Relaxed structures: Pnma NiGe(101) on I4/mmm Ca4P2O(101)

4 cells of NiGe(101) on 3 of Ca4P2O(101), with [12-1] along [1-3-1]; the film is strained by −0.2% and −1.8% in the plane and +1.1% along its normal. The learned potential PET-MAD placed the film on the substrate, for up to three pairs of terminations. DFT then relaxed up to 6 Å on each side of the interface, with the rest of the substrate held and the rest of the film rigid, and the same atoms of each slab alone.

The interface (60 Ca, 48 Ge, 48 Ni, 15 O and 30 P atoms), relaxed in r2SCAN+rVV10:
201
Lattice="-6.7244 -7.8317 0 6.7244 -7.8317 0 0 0 46.08" pbc="T T F"
Ca -2.247 -9.398 6.7
Ca 2.236 -9.398 6.7
Ca -0.006 -1.566 6.7
O -4.489 -8.831 6.8
O -0.006 -8.831 6.8
O 4.477 -8.831 6.8
Ca -4.49 -6.866 7.918
Ca -0.007 -6.866 7.918
Ca 4.476 -6.866 7.918
P -2.242 -11.869 8.403
P 2.241 -11.869 8.403
P -0.001 -4.037 8.403
Ca -4.484 -10.081 8.754
Ca -0.001 -10.081 8.754
Ca 4.482 -10.081 8.754
P -2.247 -7.919 9.464
P 2.236 -7.919 9.464
P -0.005 -0.087 9.464
Ca 0.001 -12.978 10.331
Ca -2.241 -5.147 10.331
Ca 2.242 -5.147 10.331
Ca -2.241 -10.484 11.007
O 0 -10.476 11.006
Ca 2.241 -10.484 11.007
Ca 0 -2.652 11.007
O -2.241 -2.644 11.006
O 2.241 -2.644 11.006
Ca -4.483 -8.04 11.737
Ca 0 -8.04 11.737
Ca 4.483 -8.04 11.737
P -4.483 -5.297 12.557
P 0 -5.297 12.557
P 4.483 -5.297 12.557
Ca 0 -11.173 13.141
Ca -2.241 -3.341 13.141
Ca 2.241 -3.341 13.141
P -2.241 -9.217 13.725
P 2.242 -9.217 13.725
P 0 -1.385 13.725
Ca 0 -14.306 14.544
Ca -2.241 -6.474 14.544
Ca 2.242 -6.474 14.544
Ca -2.241 -11.814 15.289
O 0 -11.814 15.289
Ca 2.242 -11.814 15.289
O -2.241 -3.983 15.289
Ca 0 -3.983 15.289
O 2.241 -3.983 15.289
Ca -4.483 -9.323 16.033
Ca 0 -9.323 16.033
Ca 4.483 -9.323 16.033
P -4.483 -6.58 16.852
P 0 -6.58 16.852
P 4.483 -6.58 16.852
Ca 0 -12.456 17.436
Ca -2.241 -4.624 17.436
Ca 2.241 -4.624 17.436
P -2.241 -10.5 18.02
P 2.242 -10.5 18.02
P 0 -2.668 18.02
Ca 0 -15.589 18.84
Ca -2.241 -7.757 18.84
Ca 2.242 -7.757 18.84
O 0 -13.097 19.584
Ca -4.483 -5.266 19.584
O -2.241 -5.266 19.584
Ca 0 -5.266 19.584
O 2.241 -5.266 19.584
Ca 4.483 -5.266 19.584
Ca 0 -10.606 20.328
Ca -2.241 -2.774 20.328
Ca 2.241 -2.774 20.328
P -4.483 -7.863 21.148
P 0 -7.863 21.148
P 4.483 -7.863 21.148
Ca 0 -13.739 21.732
Ca -2.241 -5.907 21.732
Ca 2.242 -5.907 21.732
P 2.234 -11.747 22.243
P 0.006 -3.916 22.242
P -2.244 -11.775 22.317
Ca 2.304 -8.979 23.142
Ca -2.24 -8.985 23.173
Ca -0.066 -1.148 23.154
Ca -4.476 -6.62 23.812
Ca -0.013 -6.619 23.819
O -2.244 -6.595 23.86
O -0.01 -14.243 23.986
Ca 4.478 -6.546 24.012
O 2.242 -6.409 23.989
Ca 0.068 -11.826 24.345
Ca 2.166 -3.999 24.349
Ca -2.234 -3.969 24.377
P -4.427 -9.098 25.278
P -0.053 -9.103 25.284
P 4.492 -9.091 25.285
P 2.335 -12.838 26.097
P -0.112 -4.998 26.114
Ca -2.248 -6.965 26.193
Ca 0.159 -14.798 26.301
Ca 2.053 -6.974 26.306
Ca 2.119 -10.214 26.795
P 4.444 -5.273 26.894
Ca 0.201 -2.381 26.863
Ca -2.27 -10.223 27.126
Ge -3.967 -5.023 28.431
Ge -0.672 -4.983 28.432
Ge -0.419 -12.567 28.484
Ge 2.538 -4.717 28.482
Ge 6.003 -8.298 29.044
Ge -4.104 -8.156 28.987
Ge -0.484 -8.168 28.988
Ge 2.789 -8.314 29.053
Ni -2.288 -6.59 29.222
Ni 4.379 -6.467 29.165
Ni 0.907 -14.376 29.288
Ni 1.204 -6.527 29.298
Ni -4.182 -10.427 29.417
Ni -0.418 -10.439 29.423
Ni 2.661 -10.599 29.505
Ni -0.582 -2.752 29.506
Ge -2.308 -11.075 30.708
Ni -2.303 -8.793 30.662
Ni -0.697 -12.786 30.843
Ni 4.407 -8.872 30.779
Ni -5.722 -8.807 30.775
Ni 1.096 -8.814 30.793
Ni 2.793 -4.947 30.845
Ni -4.029 -4.998 30.854
Ni -0.587 -4.994 30.854
Ge -2.316 -3.357 30.926
Ge 1.038 -11.149 31.04
Ge 1.063 -3.304 31.023
Ge 4.408 -6.562 31.506
Ge -2.308 -6.541 31.542
Ge 1.006 -14.372 31.582
Ge 1.091 -6.539 31.591
Ge -3.982 -8.604 32.394
Ge -0.643 -8.602 32.402
Ge 2.747 -8.604 32.446
Ge -0.647 -0.774 32.44
Ge -0.668 -11.805 33.087
Ge 2.728 -11.818 33.105
Ge -0.624 -3.983 33.101
Ge 2.763 -3.971 33.086
Ni 4.413 -10.169 33.243
Ni -2.314 -10.127 33.222
Ni -3.998 -6.293 33.236
Ni -0.629 -6.289 33.241
Ni 1.065 -2.309 33.249
Ni -0.66 -14.11 33.252
Ni 1.035 -10.144 33.252
Ni 2.76 -6.275 33.253
Ni -2.312 -12.44 34.725
Ni 1.05 -12.44 34.725
Ni -2.312 -4.609 34.725
Ni 1.05 -4.609 34.725
Ni -3.993 -8.576 34.777
Ni -0.631 -8.576 34.777
Ni 2.731 -8.576 34.777
Ni -0.631 -0.745 34.777
Ge -5.675 -6.916 34.881
Ge -2.312 -6.916 34.881
Ge 1.05 -6.916 34.881
Ge 4.412 -6.916 34.881
Ge -2.314 -10.122 35.558
Ge 1.048 -10.122 35.558
Ge 4.41 -10.122 35.558
Ge 1.048 -2.29 35.558
Ge -0.632 -12.185 36.398
Ge 2.731 -12.185 36.398
Ge -0.632 -4.354 36.398
Ge 2.731 -4.354 36.398
Ni 1.049 -13.736 37.109
Ge -3.994 -7.58 37.077
Ge -0.632 -7.579 37.077
Ge 2.73 -7.579 37.077
Ge 6.092 -7.579 37.077
Ni -2.314 -5.904 37.109
Ni 1.049 -5.904 37.109
Ni 4.411 -5.904 37.109
Ni -3.996 -9.904 37.234
Ni -0.634 -9.904 37.234
Ni 2.728 -9.904 37.234
Ni -0.634 -2.073 37.234
Ni -5.675 -8.239 38.544
Ni -2.313 -8.239 38.544
Ni 1.05 -8.239 38.544
Ni 4.412 -8.239 38.544
Ni -0.632 -12.232 38.7
Ni 2.731 -12.232 38.7
Ni -0.632 -4.4 38.7
Ni 2.731 -4.4 38.7
Ge -2.313 -10.545 38.896
Ge 1.049 -10.545 38.896
Ge -2.313 -2.713 38.896
Ge 1.049 -2.713 38.896
Ge 1.044 -13.872 39.457
Ge -2.318 -6.04 39.457
Ge 1.044 -6.04 39.457
Ge 4.407 -6.04 39.457

The strained slab of Pnma NiGe(101) alone (48 Ge and 48 Ni atoms), relaxed in r2SCAN+rVV10:
96
Lattice="-6.7244 -7.8317 0 6.7244 -7.8317 0 0 0 24" pbc="T T F"
Ge -0.642 -12.803 6.547
Ge -0.642 -4.97 6.547
Ge -4.003 -4.808 6.515
Ge 2.718 -4.808 6.515
Ge -4.005 -8.268 7.039
Ge 2.719 -8.269 7.038
Ge -0.642 -8.055 7.051
Ge 6.082 -8.052 7.052
Ni -5.523 -6.503 7.302
Ni -2.485 -6.503 7.301
Ni 1.201 -6.503 7.302
Ni 4.237 -6.503 7.301
Ni -0.642 -10.467 7.419
Ni -0.642 -2.634 7.419
Ni -4.005 -10.506 7.458
Ni 2.72 -10.506 7.458
Ni -5.729 -8.82 8.747
Ni -2.28 -8.821 8.747
Ni 0.995 -8.821 8.747
Ni 4.445 -8.82 8.747
Ni -0.642 -12.817 8.895
Ge -2.304 -11.132 8.903
Ge 1.019 -11.132 8.903
Ni -4.004 -4.955 8.905
Ni -0.642 -4.985 8.895
Ni 2.719 -4.955 8.905
Ge -2.303 -3.3 8.903
Ge 1.019 -3.3 8.903
Ge 1.045 -14.374 9.586
Ge -2.33 -6.543 9.586
Ge 1.045 -6.543 9.586
Ge 4.394 -6.542 9.586
Ge -4.004 -8.598 10.404
Ge -0.642 -8.6 10.442
Ge 2.72 -8.597 10.404
Ge -0.643 -0.768 10.442
Ge -0.642 -11.789 11.118
Ge 2.72 -11.804 11.113
Ge -0.642 -3.957 11.118
Ge 2.72 -3.972 11.113
Ni -2.337 -10.138 11.239
Ni 1.053 -10.138 11.239
Ni 4.387 -10.138 11.239
Ni 1.052 -2.306 11.239
Ni -0.643 -14.103 11.271
Ni -4.004 -6.278 11.273
Ni -0.642 -6.272 11.271
Ni 2.72 -6.278 11.273
Ni -2.323 -12.425 12.735
Ni 1.039 -12.425 12.735
Ni -2.323 -4.594 12.735
Ni 1.039 -4.594 12.735
Ni -4.004 -8.561 12.787
Ni -0.642 -8.561 12.787
Ni 2.72 -8.561 12.787
Ni 6.082 -8.561 12.787
Ge -5.686 -6.901 12.891
Ge -2.323 -6.901 12.891
Ge 1.039 -6.901 12.891
Ge 4.401 -6.901 12.891
Ge -2.325 -10.106 13.568
Ge 1.037 -10.106 13.568
Ge 4.399 -10.106 13.568
Ge 1.037 -2.275 13.568
Ge -0.643 -12.17 14.408
Ge 2.72 -12.17 14.408
Ge -0.643 -4.338 14.408
Ge 2.72 -4.338 14.408
Ni 1.038 -13.72 15.119
Ge -4.005 -7.564 15.087
Ge -0.643 -7.564 15.087
Ge 2.719 -7.564 15.087
Ge 6.081 -7.564 15.087
Ni -2.325 -5.889 15.119
Ni 1.038 -5.889 15.119
Ni 4.4 -5.889 15.119
Ni -4.007 -9.889 15.244
Ni -0.645 -9.889 15.244
Ni 2.717 -9.889 15.244
Ni -0.645 -2.057 15.244
Ni -5.686 -8.224 16.554
Ni -2.324 -8.224 16.554
Ni 1.039 -8.224 16.554
Ni 4.401 -8.224 16.554
Ni -0.643 -12.216 16.71
Ni 2.72 -12.216 16.71
Ni -0.643 -4.385 16.71
Ni 2.72 -4.385 16.71
Ge -2.324 -10.53 16.906
Ge 1.038 -10.53 16.906
Ge 4.4 -10.53 16.906
Ge 1.038 -2.698 16.906
Ge 1.033 -13.857 17.467
Ge -2.329 -6.025 17.467
Ge 1.033 -6.025 17.467
Ge 4.396 -6.025 17.467

The interface (60 Ca, 48 Ge, 48 Ni, 15 O and 30 P atoms), relaxed in r2SCAN+rVV10:
201
Lattice="-6.7244 -7.8317 0 6.7244 -7.8317 0 0 0 46.08" pbc="T T F"
Ca -2.247 -9.398 6.894
Ca 2.236 -9.398 6.894
Ca -0.006 -1.566 6.894
O -4.489 -8.831 6.995
O -0.006 -8.831 6.995
O 4.477 -8.831 6.995
Ca -4.49 -6.866 8.113
Ca -0.007 -6.866 8.113
Ca 4.476 -6.866 8.113
P -2.242 -11.869 8.598
P 2.241 -11.869 8.598
P -0.001 -4.037 8.598
Ca -4.484 -10.081 8.948
Ca -0.001 -10.081 8.948
Ca 4.482 -10.081 8.948
P -2.247 -7.919 9.659
P 2.236 -7.919 9.659
P -0.005 -0.087 9.659
Ca 0.001 -12.978 10.525
Ca -2.241 -5.147 10.525
Ca 2.242 -5.147 10.525
Ca -2.241 -10.484 11.202
O 0 -10.476 11.201
Ca 2.241 -10.484 11.202
Ca 0 -2.652 11.202
O -2.241 -2.644 11.201
O 2.241 -2.644 11.201
Ca -4.483 -8.04 11.932
Ca 0 -8.04 11.932
Ca 4.483 -8.04 11.932
P -4.483 -5.297 12.752
P 0 -5.297 12.752
P 4.483 -5.297 12.752
Ca 0 -11.173 13.336
Ca -2.241 -3.341 13.336
Ca 2.241 -3.341 13.336
P -2.241 -9.217 13.92
P 2.242 -9.217 13.92
P 0 -1.385 13.92
Ca 0 -14.306 14.739
Ca -2.241 -6.474 14.739
Ca 2.242 -6.474 14.739
Ca -2.241 -11.814 15.483
O 0 -11.814 15.483
Ca 2.242 -11.814 15.483
O -2.241 -3.983 15.483
Ca 0 -3.983 15.483
O 2.241 -3.983 15.483
Ca -4.483 -9.323 16.228
Ca 0 -9.323 16.228
Ca 4.483 -9.323 16.228
P -4.483 -6.58 17.047
P 0 -6.58 17.047
P 4.483 -6.58 17.047
Ca 0 -12.456 17.631
Ca -2.241 -4.624 17.631
Ca 2.241 -4.624 17.631
P -2.241 -10.5 18.215
P 2.242 -10.5 18.215
P 0 -2.668 18.215
Ca 0 -15.589 19.035
Ca -2.241 -7.757 19.035
Ca 2.242 -7.757 19.035
O 0 -13.097 19.779
Ca -4.483 -5.266 19.779
O -2.241 -5.266 19.779
Ca 0 -5.266 19.779
O 2.241 -5.266 19.779
Ca 4.483 -5.266 19.779
Ca 0 -10.606 20.523
Ca -2.241 -2.774 20.523
Ca 2.241 -2.774 20.523
P -4.483 -7.863 21.342
P 0 -7.863 21.342
P 4.483 -7.863 21.342
Ca 0 -13.739 21.927
Ca -2.241 -5.907 21.927
Ca 2.242 -5.907 21.927
P -2.239 -11.759 22.458
P 2.24 -11.759 22.458
P 0.001 -3.946 22.499
Ca -2.234 -8.987 23.294
Ca 2.237 -8.986 23.293
Ca 0.002 -1.146 23.308
O 0.001 -14.341 24.095
Ca -4.498 -6.565 24.065
Ca 4.501 -6.564 24.065
Ca 0.001 -6.546 24.187
O -2.234 -6.416 24.162
O 2.237 -6.418 24.161
Ca 0.002 -11.893 24.649
Ca -2.292 -4.034 24.576
Ca 2.295 -4.036 24.581
P -4.476 -9.121 25.363
P 4.482 -9.121 25.364
P 0.004 -9.097 25.515
Ca 0.002 -14.785 26.44
Ca -2.396 -6.999 26.411
Ca 2.395 -7.006 26.407
P -2.172 -12.937 26.555
P 2.174 -12.937 26.552
Ca -2.298 -10.26 26.866
Ca 2.307 -10.263 26.867
Ca 0.004 -2.41 26.923
P 0.007 -5.17 26.985
Ni -1.766 -12.726 28.828
Ni 1.785 -12.728 28.829
Ni -1.426 -4.798 28.796
Ni 1.449 -4.792 28.791
Ni 0.023 -8.8 29.032
Ge -4.925 -7.161 29.03
Ge 4.939 -7.16 29.031
Ni -3.203 -8.717 29.124
Ni 3.217 -8.718 29.125
Ni 0.008 -0.814 29.144
Ge -1.547 -7.086 29.165
Ge 1.577 -7.076 29.167
Ge -1.706 -2.459 29.522
Ge 1.725 -2.456 29.522
Ge -1.639 -10.434 29.674
Ge 1.665 -10.441 29.677
Ge 0.009 -12.487 30.397
Ge -3.232 -4.563 30.404
Ge 3.255 -4.557 30.405
Ge 0.013 -4.46 30.577
Ge 0.014 -7.856 31.243
Ge 0.01 -15.502 31.264
Ge -3.302 -7.76 31.268
Ge 3.326 -7.762 31.27
Ni -4.953 -6.1 31.298
Ni 4.972 -6.099 31.298
Ni 0.009 -2.177 31.342
Ni 0.011 -10.161 31.395
Ni -3.372 -10.089 31.362
Ni 3.398 -10.091 31.363
Ni -1.589 -6.117 31.368
Ni 1.615 -6.115 31.371
Ni 0.011 -12.398 32.807
Ni -5.036 -8.379 32.826
Ni 5.06 -8.381 32.827
Ni -3.29 -4.546 32.808
Ni 3.312 -4.546 32.809
Ni 1.692 -8.45 32.859
Ni -1.668 -8.449 32.858
Ni 0.013 -4.535 32.895
Ge -1.694 -10.761 32.978
Ge 1.716 -10.762 32.978
Ge -1.652 -2.856 32.983
Ge 1.675 -2.853 32.983
Ge -5.019 -6.054 33.636
Ge 5.041 -6.055 33.636
Ge -1.666 -6.099 33.681
Ge 1.689 -6.1 33.683
Ge -3.35 -8.16 34.495
Ge 0.012 -8.16 34.495
Ge 3.375 -8.16 34.495
Ge 0.012 -0.328 34.495
Ge -3.35 -11.375 35.189
Ge 0.012 -11.375 35.189
Ge 3.374 -11.375 35.189
Ge 0.012 -3.543 35.189
Ni 0.011 -13.677 35.319
Ni -5.031 -9.711 35.26
Ni -1.669 -9.711 35.26
Ni 1.693 -9.711 35.26
Ni 5.055 -9.711 35.26
Ni -3.352 -5.845 35.319
Ni 0.011 -5.845 35.319
Ni 3.373 -5.845 35.319
Ni -1.67 -11.956 36.782
Ni 1.693 -11.956 36.782
Ni -3.351 -8.085 36.789
Ni 0.012 -8.085 36.789
Ni 3.374 -8.085 36.789
Ni -1.67 -4.124 36.782
Ni 1.693 -4.124 36.782
Ni 0.012 -0.253 36.789
Ge -5.032 -6.456 36.969
Ge -1.67 -6.456 36.969
Ge 1.693 -6.456 36.969
Ge 5.055 -6.456 36.969
Ge -5.031 -9.653 37.591
Ge -1.669 -9.653 37.591
Ge 1.693 -9.653 37.591
Ge 5.056 -9.653 37.591
Ge -3.35 -11.684 38.62
Ge 0.012 -11.684 38.62
Ge 3.375 -11.684 38.62
Ge 0.012 -3.852 38.62
Ni -1.671 -13.305 39.054
Ni 1.691 -13.305 39.054
Ni -3.349 -9.398 39.109
Ni 0.013 -9.398 39.109
Ni 3.376 -9.398 39.109
Ni -1.671 -5.473 39.054
Ni 1.691 -5.473 39.054
Ni 0.013 -1.567 39.109
Ge 0.009 -14.944 39.253
Ge -3.354 -7.112 39.253
Ge 0.009 -7.112 39.253
Ge 3.371 -7.112 39.253

The strained slab of Pnma NiGe(101) alone (48 Ge and 48 Ni atoms), relaxed in r2SCAN+rVV10:
96
Lattice="-6.7244 -7.8317 0 6.7244 -7.8317 0 0 0 24" pbc="T T F"
Ge -1.669 -7.096 6.835
Ge 5.058 -7.093 6.833
Ge -5.032 -7.118 6.864
Ge 1.697 -7.121 6.864
Ni -1.667 -12.656 6.983
Ni 1.695 -12.667 6.979
Ni -3.328 -8.753 7.015
Ni -0.009 -8.753 7.015
Ni 3.404 -8.753 7.015
Ni -1.667 -4.827 6.983
Ni 1.696 -4.837 6.979
Ni -0.011 -0.921 7.014
Ge -1.668 -10.366 7.519
Ge 1.697 -10.358 7.457
Ge -1.666 -2.538 7.516
Ge 1.693 -2.529 7.455
Ge 0.016 -12.391 8.474
Ge -3.35 -4.56 8.473
Ge 0.017 -4.561 8.473
Ge 3.375 -4.56 8.473
Ge 0.014 -15.606 9.104
Ge -3.349 -7.774 9.104
Ge 0.015 -7.774 9.104
Ge 3.377 -7.774 9.104
Ni -3.381 -10.09 9.323
Ni 0.046 -10.09 9.323
Ni 3.346 -10.09 9.323
Ni -5.029 -6.147 9.313
Ni -1.667 -6.148 9.314
Ni 1.696 -6.147 9.312
Ni 5.058 -6.147 9.314
Ni 0.045 -2.259 9.324
Ni 0.007 -12.364 10.829
Ni -5.029 -8.395 10.782
Ni -1.666 -8.394 10.782
Ni 1.696 -8.395 10.782
Ni 5.058 -8.394 10.782
Ni -3.341 -4.532 10.828
Ni 0.007 -4.533 10.828
Ni 3.383 -4.532 10.828
Ge -1.667 -10.694 10.912
Ge 1.695 -10.704 10.942
Ge -1.667 -2.863 10.913
Ge 1.695 -2.873 10.943
Ge -5.03 -6.077 11.605
Ge -1.667 -6.08 11.609
Ge 1.695 -6.077 11.605
Ge 5.057 -6.08 11.609
Ge -3.347 -8.143 12.441
Ge 0.015 -8.143 12.441
Ge 3.377 -8.143 12.441
Ge 0.015 -0.311 12.441
Ge -3.348 -11.358 13.135
Ge 0.014 -11.358 13.135
Ge 3.377 -11.358 13.135
Ge 0.014 -3.526 13.135
Ni -5.029 -9.694 13.207
Ni -1.667 -9.693 13.207
Ni 1.696 -9.693 13.207
Ni 5.058 -9.693 13.207
Ni 0.013 -13.66 13.266
Ni -3.349 -5.828 13.266
Ni 0.013 -5.828 13.266
Ni 3.375 -5.828 13.266
Ni -1.667 -11.939 14.728
Ni 1.695 -11.939 14.728
Ni -3.348 -8.068 14.735
Ni 0.014 -8.067 14.735
Ni 3.376 -8.067 14.735
Ni -1.667 -4.107 14.728
Ni 1.695 -4.107 14.728
Ni 0.014 -0.236 14.735
Ge -5.029 -6.439 14.916
Ge -1.667 -6.439 14.916
Ge 1.695 -6.439 14.916
Ge 5.057 -6.439 14.916
Ge -5.028 -9.636 15.537
Ge -1.666 -9.636 15.537
Ge 1.696 -9.636 15.537
Ge 5.058 -9.636 15.537
Ge -3.347 -11.666 16.566
Ge 0.015 -11.666 16.566
Ge 3.377 -11.666 16.566
Ge 0.015 -3.834 16.566
Ni -1.669 -13.287 17
Ni 1.693 -13.287 17
Ni -1.669 -5.456 17
Ni 1.693 -5.456 17
Ni -3.346 -9.381 17.055
Ni 0.016 -9.381 17.055
Ni 3.378 -9.381 17.055
Ni 0.016 -1.549 17.055
Ge 0.011 -14.927 17.199
Ge -3.351 -7.095 17.199
Ge 0.011 -7.095 17.199
Ge 3.373 -7.095 17.199

The interface (60 Ca, 48 Ge, 48 Ni, 15 O and 30 P atoms), relaxed in r2SCAN+rVV10:
201
Lattice="-6.7244 -7.8317 0 6.7244 -7.8317 0 0 0 46.08" pbc="T T F"
Ca -4.494 -6.786 6.732
Ca -0.011 -6.786 6.732
Ca 4.471 -6.786 6.732
P -2.24 -12.042 7.277
P 2.242 -12.042 7.277
Ca -4.482 -10.269 7.32
Ca 0.001 -10.269 7.32
Ca 4.484 -10.269 7.32
P 0.001 -4.21 7.277
P -2.253 -8.018 8.036
P 2.23 -8.018 8.036
P -0.011 -0.186 8.036
Ca -0.002 -13.083 9.113
Ca -2.243 -5.252 9.113
Ca 2.24 -5.252 9.113
O 0 -10.5 9.642
O -2.242 -2.668 9.642
O 2.241 -2.668 9.642
Ca -2.241 -10.553 9.665
Ca 2.242 -10.553 9.665
Ca 0 -2.721 9.665
Ca -4.481 -8.144 10.392
Ca 0.002 -8.144 10.392
Ca 4.484 -8.144 10.392
P -4.484 -5.361 11.3
P -0.001 -5.361 11.3
P 4.481 -5.361 11.3
Ca 0 -11.173 11.814
Ca -2.241 -3.341 11.814
Ca 2.241 -3.341 11.814
P -2.241 -9.217 12.398
P 2.242 -9.217 12.398
P 0 -1.385 12.398
Ca 0 -14.306 13.217
Ca -2.241 -6.474 13.217
Ca 2.242 -6.474 13.217
Ca -2.241 -11.814 13.961
O 0 -11.814 13.961
Ca 2.242 -11.814 13.961
O -2.241 -3.983 13.961
Ca 0 -3.983 13.961
O 2.241 -3.983 13.961
Ca -4.483 -9.323 14.706
Ca 0 -9.323 14.706
Ca 4.483 -9.323 14.706
P -4.483 -6.58 15.525
P 0 -6.58 15.525
P 4.483 -6.58 15.525
Ca 0 -12.456 16.109
Ca -2.241 -4.624 16.109
Ca 2.241 -4.624 16.109
P -2.241 -10.5 16.693
P 2.242 -10.5 16.693
P 0 -2.668 16.693
Ca 0 -15.589 17.513
Ca -2.241 -7.757 17.513
Ca 2.242 -7.757 17.513
O 0 -13.097 18.257
Ca -4.483 -5.266 18.257
O -2.241 -5.266 18.257
Ca 0 -5.266 18.257
O 2.241 -5.266 18.257
Ca 4.483 -5.266 18.257
Ca 0 -10.606 19.001
Ca -2.241 -2.774 19.001
Ca 2.241 -2.774 19.001
P -4.483 -7.863 19.82
P 0 -7.863 19.82
P 4.483 -7.863 19.82
Ca 0 -13.739 20.404
Ca -2.241 -5.907 20.404
Ca 2.242 -5.907 20.404
P -2.241 -11.783 20.989
P 2.242 -11.783 20.989
P 0 -3.952 20.989
Ca -2.261 -9 21.848
Ca 2.246 -8.989 21.797
Ca 0.012 -1.172 21.839
O 2.238 -6.652 22.499
Ca 4.493 -6.559 22.539
Ca -4.485 -6.532 22.503
O 0 -14.436 22.558
O -2.246 -6.605 22.567
Ca -0.015 -6.566 22.559
Ca 2.242 -4.001 23.198
Ca 0.009 -11.816 23.272
Ca -2.26 -3.994 23.266
P -4.494 -9.101 24.08
P -0.086 -9.082 24.205
P 4.561 -9.085 24.178
Ca 2.264 -7.025 24.712
Ca 0.072 -14.902 24.757
Ca -2.349 -7.067 24.787
P 2.234 -12.904 25.01
P -2.253 -12.938 25.08
P 0.003 -5.108 25.104
Ca 0.077 -2.377 25.845
Ca -2.341 -10.218 25.871
Ca 2.247 -10.162 26.023
O 2.263 -8.032 26.647
Ca 0.059 -7.441 26.782
Ca 4.463 -7.42 26.822
O -2.459 -8.128 26.957
O 0.126 -0.293 26.956
Ca -4.543 -6.934 27.146
Ge 0.493 -4.489 28.316
Ge 3.741 -4.522 28.318
Ge 0.356 -12.231 28.425
Ge -2.856 -4.413 28.426
Ge -2.75 -8.827 28.728
Ge 0.34 -1.043 28.736
Ni 2.18 -2.732 28.975
Ni -1.207 -2.793 29.134
Ni -1.355 -10.661 29.166
Ge 0.454 -9.061 29.18
Ge 3.714 -9.026 29.161
Ni 2.115 -10.729 29.29
Ni 0.322 -14.408 29.439
Ni 3.773 -6.666 29.443
Ni 0.417 -6.666 29.451
Ni -2.816 -6.567 29.462
Ni -4.611 -8.24 30.419
Ni 5.508 -8.268 30.629
Ni -1.28 -8.261 30.669
Ge -4.622 -5.916 30.74
Ni 0.485 -4.274 30.749
Ni -2.995 -12.115 30.758
Ni 0.391 -12.095 30.814
Ni 2.094 -8.289 30.76
Ni -2.91 -4.265 30.818
Ge -1.307 -13.756 30.881
Ge 2.1 -5.971 30.871
Ge -1.201 -5.912 30.909
Ge 2.111 -2.648 31.339
Ge -1.307 -10.55 31.485
Ge -1.211 -2.713 31.459
Ge 2.105 -10.581 31.579
Ge -2.998 -8.458 32.294
Ge 3.83 -8.495 32.344
Ge 0.482 -0.622 32.286
Ge 0.387 -8.496 32.361
Ge 0.421 -13.106 33.017
Ge -2.939 -5.269 33.021
Ge 0.435 -5.261 33.025
Ge 3.779 -5.263 33.021
Ni -2.997 -10.777 33.146
Ni -4.619 -6.91 33.143
Ni 0.477 -2.94 33.135
Ni 0.382 -10.807 33.19
Ni 3.834 -10.801 33.184
Ni 2.108 -6.95 33.157
Ni -1.269 -6.935 33.155
Ni 5.475 -6.937 33.15
Ni -1.257 -12.468 34.64
Ni 2.105 -12.468 34.64
Ni -1.257 -4.636 34.64
Ni 2.105 -4.636 34.64
Ni -2.938 -8.501 34.692
Ni 0.424 -8.501 34.692
Ni 3.787 -8.501 34.692
Ni 0.424 -0.669 34.692
Ge -4.619 -10.161 34.797
Ge -1.257 -10.161 34.797
Ge 2.105 -10.161 34.797
Ge -1.257 -2.329 34.797
Ge -4.621 -6.955 35.473
Ge -1.259 -6.955 35.473
Ge 2.104 -6.955 35.473
Ge 5.466 -6.955 35.473
Ge 0.424 -12.723 36.313
Ge -2.939 -4.892 36.313
Ge 0.424 -4.892 36.313
Ge 3.786 -4.892 36.313
Ni -1.258 -11.173 37.024
Ni 2.104 -11.173 37.024
Ge -2.939 -9.497 36.992
Ge 0.423 -9.497 36.992
Ge 3.785 -9.497 36.992
Ni -1.258 -3.341 37.024
Ni 2.104 -3.341 37.024
Ge 0.423 -1.666 36.992
Ni 0.421 -15.004 37.15
Ni -2.941 -7.173 37.15
Ni 0.421 -7.173 37.15
Ni 3.783 -7.173 37.15
Ni -4.619 -8.838 38.459
Ni -1.257 -8.838 38.459
Ni 2.105 -8.838 38.459
Ni 5.467 -8.838 38.459
Ni 0.424 -12.677 38.615
Ni -2.938 -4.845 38.615
Ni 0.424 -4.845 38.615
Ni 3.786 -4.845 38.615
Ge -4.62 -6.532 38.811
Ge -1.258 -6.532 38.811
Ge 2.104 -6.532 38.811
Ge 5.467 -6.532 38.811
Ge -1.262 -11.037 39.372
Ge 2.1 -11.037 39.372
Ge -1.262 -3.205 39.372
Ge 2.1 -3.205 39.372
